Relaxed crystal structures

Sr6NbO8 (Fm-3m), relaxed in r2SCAN:
{"group": "Fm-3m", "cell": {"a": 10.1}, "sites": [["Sr", "24d", 0, 0.25, 0.25], ["Nb", "4a", 0, 0, 0], ["O", "8c", 0.25, 0.25, 0.25], ["O", "24e", 0.2091, 0, 0]]}

Sr23GeNb4O32 (Cm), relaxed in r2SCAN:
{"group": "Cm", "cell": {"a": 22.7, "b": 10.165, "c": 10.071, "beta": 116.04}, "sites": [["Sr", "2a", 0, 0, 0], ["Sr", "2a", 0.002, 0, 0.5014], ["Sr", "2a", 0.2468, 0, 0.7417], ["Sr", "2a", 0.2489, 0, 0.2553], ["Sr", "2a", 0.4935, 0, 0.4969], ["Sr", "2a", 0.4971, 0, 0.992], ["Sr", "2a", 0.7489, 0, 0.2495], ["Sr", "4b", 0.1247, 0.2509, 0.1276], ["Sr", "4b", 0.1266, 0.2633, 0.6315], ["Sr", "4b", 0.249, 0.259, 0.9926], ["Sr", "4b", 0.255, 0.2793, 0.5216], ["Sr", "4b", 0.3704, 0.2534, 0.8722], ["Sr", "4b", 0.3723, 0.2515, 0.3728], ["Sr", "4b", 0.4923, 0.2624, 0.7473], ["Sr", "4b", 0.4975, 0.249, 0.2486], ["Ge", "2a", 0.8739, 0, 0.7187], ["Nb", "2a", 0.1276, 0, 0.8769], ["Nb", "2a", 0.371, 0, 0.6218], ["Nb", "2a", 0.6182, 0, 0.3683], ["Nb", "2a", 0.8741, 0, 0.1247], ["O", "2a", 0.0321, 0, 0.7747], ["O", "2a", 0.1259, 0, 0.0795], ["O", "2a", 0.1263, 0, 0.6743], ["O", "2a", 0.2272, 0, 0.9784], ["O", "2a", 0.2733, 0, 0.5235], ["O", "2a", 0.3718, 0, 0.4105], ["O", "2a", 0.3729, 0, 0.8228], ["O", "2a", 0.4734, 0, 0.7224], ["O", "2a", 0.5159, 0, 0.2597], ["O", "2a", 0.6117, 0, 0.5572], ["O", "2a", 0.6175, 0, 0.1575], ["O", "2a", 0.7113, 0, 0.4412], ["O", "2a", 0.7775, 0, 0.0429], ["O", "2a", 0.8764, 0, 0.3338], ["O", "2a", 0.877, 0, 0.9321], ["O", "2a", 0.9764, 0, 0.2307], ["O", "4b", 0.0004, 0.2519, 0.004], ["O", "4b", 0.1196, 0.2993, 0.3722], ["O", "4b", 0.1265, 0.202, 0.8794], ["O", "4b", 0.2469, 0.2344, 0.7504], ["O", "4b", 0.2486, 0.2529, 0.2503], ["O", "4b", 0.3733, 0.1925, 0.6106], ["O", "4b", 0.3744, 0.298, 0.1274], ["O", "4b", 0.4985, 0.2513, 0.5011]]}

Sr23PtNb4O32 (Cm), relaxed in r2SCAN:
{"group": "Cm", "cell": {"a": 22.64, "b": 10.086, "c": 10.159, "beta": 116.31}, "sites": [["Sr", "2a", 0, 0, 0], ["Sr", "2a", 0.0005, 0, 0.5004], ["Sr", "2a", 0.2421, 0, 0.2414], ["Sr", "2a", 0.2428, 0, 0.7368], ["Sr", "2a", 0.4917, 0, 0.9909], ["Sr", "2a", 0.4931, 0, 0.4847], ["Sr", "2a", 0.7398, 0, 0.7301], ["Sr", "4b", 0.1194, 0.26, 0.6059], ["Sr", "4b", 0.124, 0.2774, 0.1346], ["Sr", "4b", 0.2421, 0.2589, 0.9968], ["Sr", "4b", 0.2418, 0.272, 0.48], ["Sr", "4b", 0.3658, 0.2633, 0.3611], ["Sr", "4b", 0.3686, 0.253, 0.8676], ["Sr", "4b", 0.4968, 0.2481, 0.7451], ["Sr", "4b", 0.4986, 0.2408, 0.2464], ["Pt", "2a", 0.6068, 0, 0.3762], ["Nb", "2a", 0.122, 0, 0.3669], ["Nb", "2a", 0.3643, 0, 0.113], ["Nb", "2a", 0.619, 0, 0.8638], ["Nb", "2a", 0.875, 0, 0.6247], ["O", "2a", 0.0197, 0, 0.27], ["O", "2a", 0.1203, 0, 0.1684], ["O", "2a", 0.1209, 0, 0.5707], ["O", "2a", 0.2212, 0, 0.4689], ["O", "2a", 0.2645, 0, 0.0098], ["O", "2a", 0.3654, 0, 0.9098], ["O", "2a", 0.3662, 0, 0.312], ["O", "2a", 0.4604, 0, 0.2025], ["O", "2a", 0.5137, 0, 0.7545], ["O", "2a", 0.6081, 0, 0.0415], ["O", "2a", 0.6145, 0, 0.6659], ["O", "2a", 0.7161, 0, 0.9473], ["O", "2a", 0.7807, 0, 0.5424], ["O", "2a", 0.8756, 0, 0.8311], ["O", "2a", 0.8819, 0, 0.4376], ["O", "2a", 0.9775, 0, 0.7324], ["O", "4b", 0.1193, 0.297, 0.8662], ["O", "4b", 0.1214, 0.1953, 0.3679], ["O", "4b", 0.2444, 0.2522, 0.7405], ["O", "4b", 0.2447, 0.2388, 0.2427], ["O", "4b", 0.3661, 0.2036, 0.1134], ["O", "4b", 0.3728, 0.2974, 0.6216], ["O", "4b", 0.4934, 0.2513, 0.4904], ["O", "4b", 0.4945, 0.2487, 0.9939]]}

Sr23PtNb4O32 (Pm), relaxed in r2SCAN:
{"group": "Pm", "cell": {"a": 10.163, "b": 10.098, "c": 10.096, "beta": 89.75}, "sites": [["Pt", "1a", 0.4932, 0, 0.084], ["Sr", "1a", 0.7469, 0, 0.2469], ["Sr", "1a", 0.25, 0, 0.749], ["Sr", "1a", 0.7525, 0, 0.7458], ["Sr", "1b", 0.244, 0.5, 0.2485], ["Sr", "1b", 0.7567, 0.5, 0.2481], ["Sr", "1b", 0.2483, 0.5, 0.7521], ["Sr", "1b", 0.7534, 0.5, 0.751], ["Sr", "2c", 0.0078, 0.2422, 0.249], ["Sr", "2c", 0.0028, 0.253, 0.7557], ["Sr", "2c", 0.4938, 0.2471, 0.2509], ["Sr", "2c", 0.499, 0.25, 0.7506], ["Sr", "2c", 0.2629, 0.226, 0.0133], ["Sr", "2c", 0.7415, 0.2424, 0.0023], ["Sr", "2c", 0.2485, 0.2437, 0.493], ["Sr", "2c", 0.7507, 0.2534, 0.4987], ["Nb", "1a", -0.0019, 0, -0.0004], ["Nb", "1a", 0.4988, 0, 0.5001], ["Nb", "1b", 0.4982, 0.5, 0.0006], ["Nb", "1b", 0.0021, 0.5, 0.4997], ["O", "2c", 0.2498, 0.2645, 0.2521], ["O", "2c", 0.752, 0.2504, 0.2511], ["O", "2c", 0.252, 0.2483, 0.751], ["O", "2c", 0.7497, 0.2499, 0.7502], ["O", "2c", -0.0003, 0.2024, 0.0008], ["O", "2c", 0.501, 0.2026, 0.5], ["O", "2c", 0.5018, 0.3031, -0.0049], ["O", "2c", -0.0001, 0.2981, 0.5016], ["O", "1a", 0.1882, 0, -0.0194], ["O", "1a", 0.8021, 0, -0.0134], ["O", "1a", -0.0155, 0, 0.1934], ["O", "1a", -0.0026, 0, 0.7874], ["O", "1a", 0.7048, 0, 0.4985], ["O", "1a", 0.3069, 0, 0.5122], ["O", "1a", 0.5059, 0, 0.698], ["O", "1a", 0.5071, 0, 0.3014], ["O", "1b", 0.7029, 0.5, -0.0011], ["O", "1b", 0.3026, 0.5, -0.0006], ["O", "1b", 0.5022, 0.5, 0.1995], ["O", "1b", 0.5014, 0.5, 0.7943], ["O", "1b", 0.2111, 0.5, 0.5024], ["O", "1b", 0.7871, 0.5, 0.5001], ["O", "1b", 0.0008, 0.5, 0.7154], ["O", "1b", -0.0009, 0.5, 0.2887]]}

Sr23CuNb4O32 (Cm), relaxed in r2SCAN:
{"group": "Cm", "cell": {"a": 22.634, "b": 10.055, "c": 10.155, "beta": 116.24}, "sites": [["Sr", "2a", 0, 0, 0], ["Sr", "2a", 0, 0, 0.4961], ["Sr", "2a", 0.2455, 0, 0.2445], ["Sr", "2a", 0.2455, 0, 0.7412], ["Sr", "2a", 0.4905, 0, 0.985], ["Sr", "2a", 0.4911, 0, 0.4856], ["Sr", "2a", 0.7467, 0, 0.7464], ["Sr", "4b", 0.1212, 0.2498, 0.6182], ["Sr", "4b", 0.1242, 0.2599, 0.1224], ["Sr", "4b", 0.2469, 0.2564, 0.4862], ["Sr", "4b", 0.2473, 0.268, 0.0031], ["Sr", "4b", 0.3661, 0.2715, 0.3547], ["Sr", "4b", 0.37, 0.2554, 0.8723], ["Sr", "4b", 0.494, 0.2518, 0.7401], ["Sr", "4b", 0.4942, 0.2551, 0.241], ["Cu", "2a", 0.8724, 0, 0.1081], ["Nb", "2a", 0.1236, 0, 0.3695], ["Nb", "2a", 0.3681, 0, 0.1171], ["Nb", "2a", 0.6158, 0, 0.861], ["Nb", "2a", 0.8714, 0, 0.6211], ["O", "2a", 0.0206, 0, 0.2693], ["O", "2a", 0.1221, 0, 0.1592], ["O", "2a", 0.123, 0, 0.5829], ["O", "2a", 0.2288, 0, 0.4773], ["O", "2a", 0.2702, 0, 0.0163], ["O", "2a", 0.3701, 0, 0.3154], ["O", "2a", 0.3695, 0, 0.9135], ["O", "2a", 0.4713, 0, 0.2152], ["O", "2a", 0.5131, 0, 0.7528], ["O", "2a", 0.6086, 0, 0.0469], ["O", "2a", 0.6149, 0, 0.6535], ["O", "2a", 0.7104, 0, 0.9416], ["O", "2a", 0.7746, 0, 0.5373], ["O", "2a", 0.8751, 0, 0.8223], ["O", "2a", 0.8816, 0, 0.4412], ["O", "2a", 0.9754, 0, 0.7291], ["O", "4b", 0.1177, 0.2968, 0.8634], ["O", "4b", 0.1222, 0.2035, 0.3696], ["O", "4b", 0.2455, 0.2392, 0.2415], ["O", "4b", 0.2456, 0.2523, 0.744], ["O", "4b", 0.3707, 0.1983, 0.1167], ["O", "4b", 0.3709, 0.2963, 0.6189], ["O", "4b", 0.4949, 0.2506, 0.4906], ["O", "4b", 0.4956, 0.2489, 0.9928]]}

Sr23CuZr3NbO32 (Amm2), no spin, relaxed in r2SCAN:
{"group": "Amm2", "cell": {"a": 10.072, "b": 14.332, "c": 14.376}, "sites": [["Sr", "2a", 0, 0, 0], ["Sr", "2a", 0, 0, 0.5001], ["Sr", "2b", 0.5, 0, 0.0008], ["Sr", "4d", 0, 0.247, 0.2529], ["Sr", "4e", 0.5, 0.2499, 0.7467], ["Sr", "8f", 0.2483, 0.1251, 0.1268], ["Sr", "8f", 0.2484, 0.1258, 0.8757], ["Sr", "8f", 0.2516, 0.1236, 0.625], ["Sr", "8f", 0.2625, 0.1233, 0.3825], ["Cu", "2b", 0.5, 0, 0.5602], ["Zr", "2b", 0.5, 0, 0.7544], ["Zr", "4d", 0, 0.2488, 0.5014], ["Nb", "2b", 0.5, 0, 0.2502], ["O", "4c", 0.247, 0, 0.5034], ["O", "4c", 0.2502, 0, 0.0015], ["O", "4c", 0.2895, 0, 0.752], ["O", "4c", 0.2983, 0, 0.2513], ["O", "4d", 0, 0.1432, 0.1067], ["O", "4d", 0, 0.1443, 0.3971], ["O", "4d", 0, 0.1451, 0.8958], ["O", "4d", 0, 0.1458, 0.6072], ["O", "4e", 0.5, 0.0997, 0.1455], ["O", "4e", 0.5, 0.1039, 0.3398], ["O", "4e", 0.5, 0.106, 0.8562], ["O", "4e", 0.5, 0.1094, 0.6464], ["O", "8f", 0.2133, 0.2492, 0.0021], ["O", "8f", 0.2512, 0.2483, 0.2522]]}

Sr23CoNb4O32 (Cm), relaxed in r2SCAN:
{"group": "Cm", "cell": {"a": 22.611, "b": 10.074, "c": 10.13, "beta": 116.45}, "sites": [["Sr", "2a", 0, 0, 0], ["Sr", "2a", 0.0004, 0, 0.5061], ["Sr", "2a", 0.2435, 0, 0.2451], ["Sr", "2a", 0.245, 0, 0.7496], ["Sr", "2a", 0.4913, 0, 0.9887], ["Sr", "2a", 0.4938, 0, 0.4969], ["Sr", "2a", 0.7443, 0, 0.7468], ["Sr", "4b", 0.1221, 0.2493, 0.6216], ["Sr", "4b", 0.1247, 0.2623, 0.1341], ["Sr", "4b", 0.2456, 0.2594, 0.4918], ["Sr", "4b", 0.2465, 0.2632, 0.0087], ["Sr", "4b", 0.368, 0.2604, 0.3724], ["Sr", "4b", 0.3701, 0.2541, 0.8737], ["Sr", "4b", 0.4968, 0.2505, 0.2504], ["Sr", "4b", 0.4968, 0.2524, 0.7496], ["Co", "2a", 0.7949, 0, 0.392], ["Nb", "2a", 0.1224, 0, 0.3741], ["Nb", "2a", 0.3693, 0, 0.124], ["Nb", "2a", 0.6193, 0, 0.8715], ["Nb", "2a", 0.8714, 0, 0.6241], ["O", "2a", 0.0213, 0, 0.2735], ["O", "2a", 0.1207, 0, 0.1624], ["O", "2a", 0.123, 0, 0.5896], ["O", "2a", 0.2212, 0, 0.4753], ["O", "2a", 0.2706, 0, 0.0231], ["O", "2a", 0.3696, 0, 0.9214], ["O", "2a", 0.3706, 0, 0.3222], ["O", "2a", 0.4708, 0, 0.2211], ["O", "2a", 0.5157, 0, 0.7625], ["O", "2a", 0.61, 0, 0.0556], ["O", "2a", 0.6165, 0, 0.6648], ["O", "2a", 0.7161, 0, 0.9569], ["O", "2a", 0.7607, 0, 0.5329], ["O", "2a", 0.8699, 0, 0.8327], ["O", "2a", 0.8836, 0, 0.4155], ["O", "2a", 0.9762, 0, 0.7286], ["O", "4b", 0.1205, 0.2152, 0.3739], ["O", "4b", 0.1207, 0.2981, 0.8735], ["O", "4b", 0.2455, 0.237, 0.247], ["O", "4b", 0.2464, 0.2498, 0.7533], ["O", "4b", 0.3708, 0.2023, 0.124], ["O", "4b", 0.375, 0.2924, 0.6357], ["O", "4b", 0.4959, 0.2491, 0.0003], ["O", "4b", 0.4966, 0.2485, 0.4991]]}

Sr23PtNb4O32 (Amm2), relaxed in r2SCAN:
{"group": "Amm2", "cell": {"a": 10.106, "b": 14.316, "c": 14.385}, "sites": [["Sr", "2a", 0, 0, 0.0025], ["Sr", "2a", 0, 0, 0.505], ["Sr", "2b", 0.5, 0, 0], ["Sr", "4d", 0, 0.2489, 0.2538], ["Sr", "4e", 0.5, 0.2517, 0.7579], ["Sr", "8f", 0.2511, 0.1265, 0.1283], ["Sr", "8f", 0.2514, 0.1242, 0.8757], ["Sr", "8f", 0.2635, 0.1202, 0.6238], ["Sr", "8f", 0.2684, 0.1214, 0.3864], ["Pt", "2b", 0.5, 0, 0.5608], ["Nb", "2b", 0.5, 0, 0.7518], ["Nb", "4d", 0, 0.2481, 0.5028], ["Nb", "2b", 0.5, 0, 0.2483], ["O", "4c", 0.2267, 0, 0.498], ["O", "4c", 0.2476, 0, 0.0035], ["O", "4c", 0.286, 0, 0.754], ["O", "4c", 0.2973, 0, 0.2503], ["O", "4d", 0, 0.1476, 0.104], ["O", "4d", 0, 0.152, 0.4038], ["O", "4d", 0, 0.1486, 0.9026], ["O", "4d", 0, 0.1524, 0.6036], ["O", "4e", 0.5, 0.1014, 0.1442], ["O", "4e", 0.5, 0.1016, 0.3375], ["O", "4e", 0.5, 0.106, 0.8622], ["O", "4e", 0.5, 0.117, 0.6701], ["O", "8f", 0.2016, 0.2487, 0.0033], ["O", "8f", 0.2486, 0.2481, 0.2543]]}

Sr6NbO8 (Fm-3m), relaxed in HSE06:
{"group": "Fm-3m", "cell": {"a": 10.085}, "sites": [["Sr", "24d", 0, 0.25, 0.25], ["Nb", "4a", 0, 0, 0], ["O", "8c", 0.25, 0.25, 0.25], ["O", "24e", 0.209, 0, 0]]}

Sr23MgNb4O32 (Cm), relaxed in r2SCAN:
{"group": "Cm", "cell": {"a": 22.46, "b": 9.986, "c": 10.09, "beta": 116.25}, "sites": [["Sr", "2a", 0, 0, 0], ["Sr", "2a", 0.0001, 0, 0.4976], ["Sr", "2a", 0.2491, 0, 0.2458], ["Sr", "2a", 0.2513, 0, 0.7487], ["Sr", "2a", 0.4994, 0, 0.5015], ["Sr", "2a", 0.7489, 0, 0.2499], ["Sr", "2a", 0.7514, 0, 0.7524], ["Sr", "4b", 0.0017, 0.2567, 0.2473], ["Sr", "4b", 0.1234, 0.2545, 0.1245], ["Sr", "4b", 0.1252, 0.2502, 0.6258], ["Sr", "4b", 0.2504, 0.2497, 0.4993], ["Sr", "4b", 0.2502, 0.2495, 0.999], ["Sr", "4b", 0.3751, 0.2507, 0.3718], ["Sr", "4b", 0.3774, 0.2443, 0.8746], ["Sr", "4b", 0.4993, 0.2479, 0.7505], ["Mg", "2a", 0.501, 0, 0.9859], ["Nb", "2a", 0.1251, 0, 0.3742], ["Nb", "2a", 0.3784, 0, 0.1243], ["Nb", "2a", 0.6226, 0, 0.877], ["Nb", "2a", 0.8751, 0, 0.6244], ["O", "2a", 0.0187, 0, 0.2661], ["O", "2a", 0.1237, 0, 0.1601], ["O", "2a", 0.1263, 0, 0.5891], ["O", "2a", 0.2322, 0, 0.4798], ["O", "2a", 0.2698, 0, 0.0149], ["O", "2a", 0.3751, 0, 0.3347], ["O", "2a", 0.3897, 0, 0.9227], ["O", "2a", 0.4828, 0, 0.229], ["O", "2a", 0.5156, 0, 0.7854], ["O", "2a", 0.6137, 0, 0.0794], ["O", "2a", 0.6242, 0, 0.6643], ["O", "2a", 0.7297, 0, 0.982], ["O", "2a", 0.7682, 0, 0.5186], ["O", "2a", 0.874, 0, 0.4092], ["O", "2a", 0.8765, 0, 0.8383], ["O", "2a", 0.9816, 0, 0.7323], ["O", "4b", 0.0002, 0.2516, 0.4995], ["O", "4b", 0.0005, 0.2657, 0.9984], ["O", "4b", 0.1242, 0.2975, 0.8753], ["O", "4b", 0.1257, 0.2029, 0.376], ["O", "4b", 0.2495, 0.2512, 0.248], ["O", "4b", 0.2509, 0.2489, 0.7503], ["O", "4b", 0.3749, 0.2972, 0.6225], ["O", "4b", 0.3759, 0.2028, 0.1229]]}

Sr23SnNb4O32 (Cm), relaxed in r2SCAN:
{"group": "Cm", "cell": {"a": 22.723, "b": 9.998, "c": 10.173, "beta": 115.56}, "sites": [["Sr", "2a", 0, 0, 0], ["Sr", "2a", 0.0012, 0, 0.4957], ["Sr", "2a", 0.2453, 0, 0.243], ["Sr", "2a", 0.2447, 0, 0.7299], ["Sr", "2a", 0.4855, 0, 0.9793], ["Sr", "2a", 0.4879, 0, 0.4741], ["Sr", "2a", 0.7479, 0, 0.7569], ["Sr", "4b", 0.1195, 0.2508, 0.6098], ["Sr", "4b", 0.1212, 0.2642, 0.1175], ["Sr", "4b", 0.2425, 0.244, 0.9872], ["Sr", "4b", 0.2436, 0.2647, 0.4802], ["Sr", "4b", 0.3673, 0.2649, 0.3539], ["Sr", "4b", 0.3689, 0.2496, 0.8646], ["Sr", "4b", 0.4927, 0.2519, 0.7361], ["Sr", "4b", 0.4942, 0.2509, 0.2368], ["Sn", "2a", 0.7488, 0, 0.2089], ["Nb", "2a", 0.1216, 0, 0.363], ["Nb", "2a", 0.3677, 0, 0.1121], ["Nb", "2a", 0.6093, 0, 0.8472], ["Nb", "2a", 0.8737, 0, 0.6291], ["O", "2a", 0.0153, 0, 0.2628], ["O", "2a", 0.1211, 0, 0.1543], ["O", "2a", 0.1218, 0, 0.578], ["O", "2a", 0.2252, 0, 0.4676], ["O", "2a", 0.2636, 0, 0.0055], ["O", "2a", 0.3658, 0, 0.8951], ["O", "2a", 0.3685, 0, 0.3214], ["O", "2a", 0.4743, 0, 0.2147], ["O", "2a", 0.5108, 0, 0.7403], ["O", "2a", 0.5988, 0, 0.0258], ["O", "2a", 0.6183, 0, 0.6547], ["O", "2a", 0.7079, 0, 0.9626], ["O", "2a", 0.778, 0, 0.5529], ["O", "2a", 0.8753, 0, 0.8346], ["O", "2a", 0.8856, 0, 0.4526], ["O", "2a", 0.9752, 0, 0.7346], ["O", "4b", 0.1148, 0.2963, 0.8526], ["O", "4b", 0.1196, 0.2037, 0.363], ["O", "4b", 0.2437, 0.2535, 0.7374], ["O", "4b", 0.2447, 0.2434, 0.2322], ["O", "4b", 0.3693, 0.2016, 0.1101], ["O", "4b", 0.3704, 0.296, 0.6197], ["O", "4b", 0.4941, 0.249, 0.9883], ["O", "4b", 0.4941, 0.2508, 0.4859]]}

Sr23PbNb4O32 (Cm), relaxed in r2SCAN:
{"group": "Cm", "cell": {"a": 22.705, "b": 10.013, "c": 10.184, "beta": 115.67}, "sites": [["Sr", "2a", 0, 0, 0], ["Sr", "2a", 0.0004, 0, 0.4943], ["Sr", "2a", 0.2449, 0, 0.2406], ["Sr", "2a", 0.2447, 0, 0.7354], ["Sr", "2a", 0.4872, 0, 0.9807], ["Sr", "2a", 0.4898, 0, 0.4763], ["Sr", "2a", 0.7458, 0, 0.746], ["Sr", "4b", 0.1197, 0.2496, 0.6115], ["Sr", "4b", 0.1215, 0.2627, 0.1191], ["Sr", "4b", 0.2441, 0.2502, 0.9906], ["Sr", "4b", 0.2444, 0.2583, 0.4837], ["Sr", "4b", 0.3684, 0.2603, 0.3573], ["Sr", "4b", 0.3693, 0.2497, 0.8655], ["Sr", "4b", 0.494, 0.2507, 0.7379], ["Sr", "4b", 0.4947, 0.2504, 0.2379], ["Pb", "2a", 0.7488, 0, 0.2276], ["Nb", "2a", 0.1215, 0, 0.364], ["Nb", "2a", 0.368, 0, 0.1126], ["Nb", "2a", 0.6122, 0, 0.8485], ["Nb", "2a", 0.8745, 0, 0.6289], ["O", "2a", 0.0151, 0, 0.2621], ["O", "2a", 0.1209, 0, 0.1549], ["O", "2a", 0.1215, 0, 0.5786], ["O", "2a", 0.2255, 0, 0.4697], ["O", "2a", 0.2639, 0, 0.0066], ["O", "2a", 0.3668, 0, 0.8968], ["O", "2a", 0.3691, 0, 0.3225], ["O", "2a", 0.4748, 0, 0.2151], ["O", "2a", 0.5121, 0, 0.7419], ["O", "2a", 0.6018, 0, 0.0276], ["O", "2a", 0.6163, 0, 0.6501], ["O", "2a", 0.709, 0, 0.9456], ["O", "2a", 0.7784, 0, 0.5448], ["O", "2a", 0.8744, 0, 0.8316], ["O", "2a", 0.884, 0, 0.4486], ["O", "2a", 0.9756, 0, 0.733], ["O", "4b", 0.1161, 0.2959, 0.8548], ["O", "4b", 0.1198, 0.2028, 0.3645], ["O", "4b", 0.2443, 0.2529, 0.7385], ["O", "4b", 0.2453, 0.2414, 0.2373], ["O", "4b", 0.3699, 0.2017, 0.1117], ["O", "4b", 0.3716, 0.2959, 0.6214], ["O", "4b", 0.4944, 0.251, 0.4869], ["O", "4b", 0.4947, 0.2491, 0.9895]]}

Sr23SnNb4O32 (Cm), relaxed in HSE06:
{"group": "Cm", "cell": {"a": 22.701, "b": 9.981, "c": 10.163, "beta": 115.59}, "sites": [["Sr", "2a", 0, 0, 0], ["Sr", "2a", 0.0011, 0, 0.4946], ["Sr", "2a", 0.2453, 0, 0.2431], ["Sr", "2a", 0.2446, 0, 0.7292], ["Sr", "2a", 0.4854, 0, 0.9799], ["Sr", "2a", 0.4873, 0, 0.4731], ["Sr", "2a", 0.7475, 0, 0.7553], ["Sr", "4b", 0.1193, 0.2508, 0.6097], ["Sr", "4b", 0.1211, 0.2642, 0.1173], ["Sr", "4b", 0.2425, 0.2436, 0.9871], ["Sr", "4b", 0.2436, 0.2646, 0.4798], ["Sr", "4b", 0.367, 0.2655, 0.3528], ["Sr", "4b", 0.3688, 0.2496, 0.8643], ["Sr", "4b", 0.4926, 0.2519, 0.7358], ["Sr", "4b", 0.4942, 0.2509, 0.2366], ["Sn", "2a", 0.7482, 0, 0.2083], ["Nb", "2a", 0.1215, 0, 0.3627], ["Nb", "2a", 0.3676, 0, 0.1116], ["Nb", "2a", 0.6092, 0, 0.847], ["Nb", "2a", 0.8737, 0, 0.629], ["O", "2a", 0.0151, 0, 0.2624], ["O", "2a", 0.1209, 0, 0.154], ["O", "2a", 0.1215, 0, 0.578], ["O", "2a", 0.2252, 0, 0.4673], ["O", "2a", 0.2634, 0, 0.0051], ["O", "2a", 0.3659, 0, 0.8945], ["O", "2a", 0.3684, 0, 0.3209], ["O", "2a", 0.4743, 0, 0.2147], ["O", "2a", 0.5113, 0, 0.7396], ["O", "2a", 0.5982, 0, 0.0238], ["O", "2a", 0.6181, 0, 0.6553], ["O", "2a", 0.7075, 0, 0.9609], ["O", "2a", 0.7784, 0, 0.5525], ["O", "2a", 0.8751, 0, 0.8335], ["O", "2a", 0.8857, 0, 0.4536], ["O", "2a", 0.9747, 0, 0.7347], ["O", "4b", 0.1145, 0.2971, 0.852], ["O", "4b", 0.1196, 0.2034, 0.363], ["O", "4b", 0.2435, 0.2538, 0.7373], ["O", "4b", 0.2446, 0.2435, 0.2317], ["O", "4b", 0.3691, 0.2012, 0.1094], ["O", "4b", 0.3704, 0.2968, 0.62], ["O", "4b", 0.494, 0.2489, 0.9883], ["O", "4b", 0.494, 0.251, 0.4853]]}

Sr23NiNb4O32 (P1), relaxed in r2SCAN:
{"group": "P1", "cell": {"a": 10.127, "b": 12.372, "c": 12.424, "alpha": 70.1, "beta": 66.18, "gamma": 114.25}, "sites": [["Ni", "1a", 0.3546, 0.9041, 0.7531], ["Sr", "1a", 0.75, 0.6212, 0.6244], ["Sr", "1a", 0.7496, 0.1234, 0.6286], ["Sr", "1a", 0.2508, 0.3774, 0.875], ["Sr", "1a", 0.751, 0.8743, 0.8775], ["Sr", "1a", 0.2478, 0.6252, 0.6242], ["Sr", "1a", 0.2467, 0.6291, 0.1228], ["Sr", "1a", 0.7497, 0.8705, 0.3755], ["Sr", "1a", 0.0021, 0.2494, 0.7489], ["Sr", "1a", 0.4994, 0.5014, 0.0013], ["Sr", "1a", 0.4875, 0.2251, 0.7686], ["Sr", "1a", 0.0052, 0.5133, -0.0025], ["Sr", "1a", 0.2547, 0.3733, 0.3757], ["Sr", "1a", 0.7484, 0.1304, 0.1215], ["Sr", "1a", 0.7656, 0.6315, 0.1202], ["Sr", "1a", 0.2495, 0.8726, 0.3719], ["Sr", "1a", 0.7423, 0.3683, 0.3824], ["Sr", "1a", 0.2481, 0.1298, 0.1314], ["Sr", "1a", 0.2446, 0.1022, 0.6389], ["Sr", "1a", 0.7511, 0.375, 0.8727], ["Sr", "1a", 0.0184, 0.758, 0.2337], ["Sr", "1a", 0.5221, 0.0105, 0.4785], ["Sr", "1a", 0.4982, 0.7499, 0.2481], ["Sr", "1a", 0.0026, -0.0005, 0.5005], ["Nb", "1a", -0.0017, 0.0012, 0.0031], ["Nb", "1a", 0.5045, 0.7559, 0.7484], ["Nb", "1a", -0.002, 0.497, 0.5005], ["Nb", "1a", 0.502, 0.2529, 0.2494], ["O", "1a", 0.5024, 0.6253, 0.1249], ["O", "1a", 0.0032, 0.3778, 0.8727], ["O", "1a", 0.4979, 0.3736, 0.8765], ["O", "1a", -0.0196, 0.6053, 0.1471], ["O", "1a", 0.2034, 0.2022, 0.8001], ["O", "1a", 0.7139, 0.9528, 0.5407], ["O", "1a", 0.7944, 0.7959, 0.2063], ["O", "1a", 0.2999, 0.5501, 0.9504], ["O", "1a", 0.2017, 0.5003, 0.5012], ["O", "1a", 0.7066, 0.7477, 0.7476], ["O", "1a", 0.7981, 0.4958, 0.5045], ["O", "1a", 0.2996, 0.7433, 0.7448], ["O", "1a", 0.0014, 0.3927, 0.396], ["O", "1a", 0.5016, 0.6472, 0.6477], ["O", "1a", -0.0092, 0.1041, 0.1049], ["O", "1a", 0.5217, 0.8493, 0.8477], ["O", "1a", 0.4984, 0.1178, 0.633], ["O", "1a", -0.001, 0.8732, 0.3753], ["O", "1a", 0.5017, 0.8732, 0.3723], ["O", "1a", 0.0031, 0.1208, 0.628], ["O", "1a", 0.2155, 0.7136, 0.2845], ["O", "1a", 0.7021, 0.4556, 0.0469], ["O", "1a", 0.787, 0.282, 0.7172], ["O", "1a", 0.3026, 0.0488, 0.4471], ["O", "1a", 0.1888, 0.0074, 0.0147], ["O", "1a", 0.7181, 0.2567, 0.2437], ["O", "1a", 0.7938, 0.0037, 0.0023], ["O", "1a", 0.2862, 0.2522, 0.252], ["O", "1a", -0.018, 0.9019, 0.9103], ["O", "1a", 0.4983, 0.1456, 0.1424], ["O", "1a", 0.0007, 0.6069, 0.6063], ["O", "1a", 0.4995, 0.3534, 0.3589]]}
